Relaxed crystal structures

CaAlBO4 (Pnma), relaxed in PBE0:
{"group": "Pbnm", "cell": {"a": 4.362, "b": 10.823, "c": 6.007}, "sites": [["Al", "4a", 0, 0, 0], ["Ca", "4c", 0.9609, 0.2744, 0.25], ["B", "4c", 0.3957, 0.0739, 0.25], ["O", "4c", 0.7248, 0.0674, 0.25], ["O", "4c", 0.2754, 0.4461, 0.25], ["O", "8d", 0.2603, 0.1323, 0.0506]]}

CaLaAlHfO6 (P21), relaxed in r2SCAN:
{"group": "P2_1", "cell": {"a": 5.506, "b": 5.539, "c": 7.822, "beta": 89.71}, "sites": [["La", "2a", 0.7446, 0.028, -0.0003], ["Ca", "2a", 0.7602, 0.9682, 0.502], ["Hf", "2a", 0.2498, 0.0016, 0.7367], ["Al", "2a", 0.7495, 0.5021, 0.7446], ["O", "2a", 0.8195, 0.4923, 0.9929], ["O", "2a", 0.6663, 0.5253, 0.5124], ["O", "2a", 0.4809, 0.2897, 0.792], ["O", "2a", 0.0244, 0.7086, 0.7115], ["O", "2a", 0.956, 0.227, 0.7112], ["O", "2a", 0.5399, 0.7741, 0.7923]]}

Ca2Al2SiO7 (P212121), relaxed in r2SCAN:
{"group": "P2_12_12_1", "cell": {"a": 7.677, "b": 7.677, "c": 10.094}, "sites": [["Ca", "4a", 0.0916, 0.1626, 0.5096], ["Ca", "4a", 0.414, 0.8412, 0.5041], ["Al", "4a", 0.7461, 0.9945, 0.2499], ["Si", "4a", 0.8944, 0.354, 0.2263], ["Al", "4a", 0.6076, 0.6412, 0.2302], ["O", "4a", 0.758, 0.4926, 0.1611], ["O", "4a", 0.8935, 0.3559, 0.3849], ["O", "4a", 0.6091, 0.6409, 0.4002], ["O", "4a", 0.8416, 0.1668, 0.1593], ["O", "4a", 0.0816, 0.4019, 0.1581], ["O", "4a", 0.6644, 0.8335, 0.146], ["O", "4a", 0.4152, 0.5794, 0.1475]]}

Ca2Al2SiO7 (Cc), relaxed in r2SCAN:
{"group": "Cc", "cell": {"a": 7.89, "b": 10.091, "c": 8.299, "beta": 112.09}, "sites": [["Ca", "4a", 0.24, 0.9743, 0.48], ["Ca", "4a", 0.8204, 0.9736, 0.032], ["Al", "4a", 0.0349, 0.2635, 0.2318], ["Si", "4a", 0.1236, 0.2851, 0.6034], ["Al", "4a", 0.9256, 0.2826, 0.8569], ["O", "4a", 0.0125, 0.354, 0.7102], ["O", "4a", 0.105, 0.1272, 0.596], ["O", "4a", 0.9407, 0.1113, 0.8674], ["O", "4a", 0.0465, 0.3598, 0.4136], ["O", "4a", 1.0351, 0.3618, 0.0586], ["O", "4a", 0.3359, 0.3328, 0.692], ["O", "4a", 0.7072, 0.3545, 0.7788]]}
